Relaxed surfaces of AgTaO3 (C2/c)

Miller indices refer to the conventional cell with roughly a = 17.2 Å, b = 8.4 Å, c = 9.5 Å, beta = 121.5°. A slab's termination, or an adsorbate's site, needn't be the most stable one. Unless it was free, the lattice is the bulk crystal's, which may come from another functional.

A (100) slab with CO added as an adsorbate (16 Ag, 1 C, 49 O and 16 Ta atoms), relaxed in r2SCAN with the first 42 atoms held:
82
Lattice="8.3565 0 0 0 9.5374 0 0 0 29.3628" pbc="T T F"
O 1.91 5.67 6.541
O 6.263 0.98 6.576
Ag 4.948 2.658 6.706
Ag 0.794 7.462 6.761
O 3.446 3.518 7.992
Ag 2.709 9.207 8.037
Ag 6.78 4.345 8.112
O 4.875 8.337 8.052
O 7.759 8.366 8.11
Ta 6.304 0.172 8.194
O 0.58 3.584 8.177
Ta 2.057 4.916 8.176
O 4.876 1.308 9.04
O 3.428 6.108 8.975
O 7.532 1.389 9.176
O 0.773 6.13 9.164
O 2.076 1.347 9.444
O 6.311 6.125 9.424
Ta 4.642 7.289 9.734
Ta 3.757 2.588 9.83
Ta 0.441 2.553 9.877
Ta 7.955 7.377 9.922
O 2.148 3.811 10.208
O 6.293 8.57 10.204
O 5.02 3.829 10.456
O 3.469 8.582 10.533
O 0.773 8.593 10.723
O 7.693 3.822 10.772
Ta 2.19 0.216 11.437
Ta 6.254 4.99 11.442
O 4.833 6.411 11.527
O 0.785 1.648 11.645
O 3.584 1.686 11.561
O 7.64 6.44 11.645
Ag 6.128 0.229 11.939
Ag 2.25 5.011 11.946
O 6.043 4.371 13.129
O 2.351 9.156 13.138
Ag 0.749 2.836 13.418
Ag 4.456 7.596 13.395
Ag 7.607 7.615 13.445
Ag 3.9 2.856 13.468
O 5.965 1.288 13.741
O 2.352 6.076 13.733
Ag 2.256 0.7 14.915
Ag 6.098 5.437 14.915
O 0.744 4.009 15.214
O 7.566 8.815 15.2
O 4.765 8.769 15.31
Ta 6.169 0.715 15.449
O 3.564 4.05 15.355
Ta 2.11 5.447 15.414
O 7.613 1.862 16.115
O 0.668 6.634 16.057
O 4.926 1.875 16.409
O 3.321 6.622 16.436
O 2.092 1.889 16.647
O 6.212 6.637 16.649
Ta 7.924 7.902 16.949
Ta 0.41 3.073 16.966
Ta 4.599 7.855 17.027
Ta 3.732 3.183 17.147
O 2.048 4.333 17.44
O 6.286 9.098 17.395
O 0.834 9.078 17.64
O 7.57 4.32 17.681
O 3.514 9.159 17.85
O 4.923 4.361 17.946
Ta 2.016 0.772 18.643
O 0.6 2.125 18.738
Ta 6.344 5.549 18.677
Ag 1.614 6.143 18.731
O 7.809 6.89 18.66
O 3.461 2.119 18.817
O 4.95 6.956 18.886
Ag 5.419 0.958 19.02
Ag 3.427 7.835 20.142
Ag 7.127 2.73 20.199
O 6.606 4.779 20.288
O 2.063 9.48 20.257
C 6.859 0.688 20.534
O 7.223 9.367 21.186

A (100) slab (16 Ag, 48 O and 16 Ta atoms), relaxed in HSE06+D4 with the first 42 atoms held:
80
Lattice="8.3565 0 0 0 9.5374 0 0 0 29.3628" pbc="T T F"
O 1.91 5.67 6.541
O 6.263 0.98 6.576
Ag 4.948 2.658 6.706
Ag 0.794 7.462 6.761
O 3.446 3.518 7.992
Ag 2.709 9.207 8.037
Ag 6.78 4.345 8.112
O 4.875 8.337 8.052
O 7.759 8.366 8.11
Ta 6.304 0.172 8.194
O 0.58 3.584 8.177
Ta 2.057 4.916 8.176
O 4.876 1.308 9.04
O 3.428 6.108 8.975
O 7.532 1.389 9.176
O 0.773 6.13 9.164
O 2.076 1.347 9.444
O 6.311 6.125 9.424
Ta 4.642 7.289 9.734
Ta 3.757 2.588 9.83
Ta 0.441 2.553 9.877
Ta 7.955 7.377 9.922
O 2.148 3.811 10.208
O 6.293 8.57 10.204
O 5.02 3.829 10.456
O 3.469 8.582 10.533
O 0.773 8.593 10.723
O 7.693 3.822 10.772
Ta 2.19 0.216 11.437
Ta 6.254 4.99 11.442
O 4.833 6.411 11.527
O 0.785 1.648 11.645
O 3.584 1.686 11.561
O 7.64 6.44 11.645
Ag 6.128 0.229 11.939
Ag 2.25 5.011 11.946
O 6.043 4.371 13.129
O 2.351 9.156 13.138
Ag 0.749 2.836 13.418
Ag 4.456 7.596 13.395
Ag 7.607 7.615 13.445
Ag 3.9 2.856 13.468
O 6.043 1.261 13.74
O 2.29 6.041 13.749
Ag 6.142 5.365 14.95
Ag 2.213 0.61 14.956
O 0.723 3.992 15.227
O 7.584 8.784 15.228
O 3.515 4.014 15.334
O 4.801 8.745 15.3
Ta 6.183 0.674 15.434
Ta 2.105 5.439 15.433
O 0.686 6.617 16.111
O 7.593 1.834 16.153
O 4.898 1.853 16.313
O 3.367 6.594 16.377
O 6.225 6.621 16.646
O 2.07 1.862 16.65
Ta 0.411 3.049 16.938
Ta 4.609 7.836 17.018
Ta 7.92 7.877 16.983
Ta 3.722 3.135 17.107
O 2.057 4.298 17.429
O 6.281 9.075 17.41
O 7.588 4.291 17.685
O 0.81 9.049 17.69
O 3.465 9.1 17.788
O 4.934 4.313 17.864
Ta 2.063 0.722 18.639
O 0.625 2.077 18.741
Ta 6.3 5.513 18.651
O 7.774 6.844 18.671
Ag 5.64 1.189 18.822
O 3.498 2.082 18.779
Ag 1.533 6.017 18.773
O 4.915 6.909 18.839
Ag 7.67 3.03 20.148
Ag 3.48 7.811 20.182
O 6.463 4.779 20.286
O 2.127 9.474 20.258

A (100) slab with CO added as an adsorbate (16 Ag, 1 C, 49 O and 16 Ta atoms), relaxed in HSE06+D4 with the first 42 atoms held:
82
Lattice="8.3565 0 0 0 9.5374 0 0 0 29.3628" pbc="T T F"
O 1.91 5.67 6.541
O 6.263 0.98 6.576
Ag 4.948 2.658 6.706
Ag 0.794 7.462 6.761
O 3.446 3.518 7.992
Ag 2.709 9.207 8.037
Ag 6.78 4.345 8.112
O 4.875 8.337 8.052
O 7.759 8.366 8.11
Ta 6.304 0.172 8.194
O 0.58 3.584 8.177
Ta 2.057 4.916 8.176
O 4.876 1.308 9.04
O 3.428 6.108 8.975
O 7.532 1.389 9.176
O 0.773 6.13 9.164
O 2.076 1.347 9.444
O 6.311 6.125 9.424
Ta 4.642 7.289 9.734
Ta 3.757 2.588 9.83
Ta 0.441 2.553 9.877
Ta 7.955 7.377 9.922
O 2.148 3.811 10.208
O 6.293 8.57 10.204
O 5.02 3.829 10.456
O 3.469 8.582 10.533
O 0.773 8.593 10.723
O 7.693 3.822 10.772
Ta 2.19 0.216 11.437
Ta 6.254 4.99 11.442
O 4.833 6.411 11.527
O 0.785 1.648 11.645
O 3.584 1.686 11.561
O 7.64 6.44 11.645
Ag 6.128 0.229 11.939
Ag 2.25 5.011 11.946
O 6.043 4.371 13.129
O 2.351 9.156 13.138
Ag 0.749 2.836 13.418
Ag 4.456 7.596 13.395
Ag 7.607 7.615 13.445
Ag 3.9 2.856 13.468
O 6.01 1.246 13.757
O 2.297 6.029 13.754
Ag 2.226 0.619 14.949
Ag 6.14 5.358 14.951
O 0.73 3.98 15.234
O 7.574 8.781 15.223
O 3.532 4.01 15.347
O 4.788 8.737 15.308
Ta 2.097 5.419 15.435
Ta 6.176 0.675 15.458
O 0.68 6.61 16.103
O 7.6 1.83 16.15
O 4.914 1.844 16.371
O 3.349 6.584 16.393
O 2.081 1.859 16.646
O 6.219 6.609 16.65
Ta 0.407 3.038 16.969
Ta 4.596 7.82 17.018
Ta 7.915 7.871 16.966
Ta 3.726 3.139 17.12
O 2.053 4.295 17.435
O 6.267 9.063 17.397
O 7.579 4.287 17.694
O 0.799 9.055 17.672
O 3.475 9.102 17.809
O 4.925 4.317 17.901
Ta 2.027 0.738 18.626
O 0.623 2.102 18.739
Ta 6.317 5.514 18.651
O 7.775 6.861 18.669
O 3.482 2.075 18.784
Ag 1.506 5.987 18.798
O 4.925 6.915 18.855
Ag 5.446 0.959 18.989
Ag 7.18 2.732 20.199
Ag 3.449 7.812 20.161
O 2.086 9.473 20.243
O 6.561 4.763 20.267
C 6.921 0.644 20.496
O 7.305 9.307 21.095
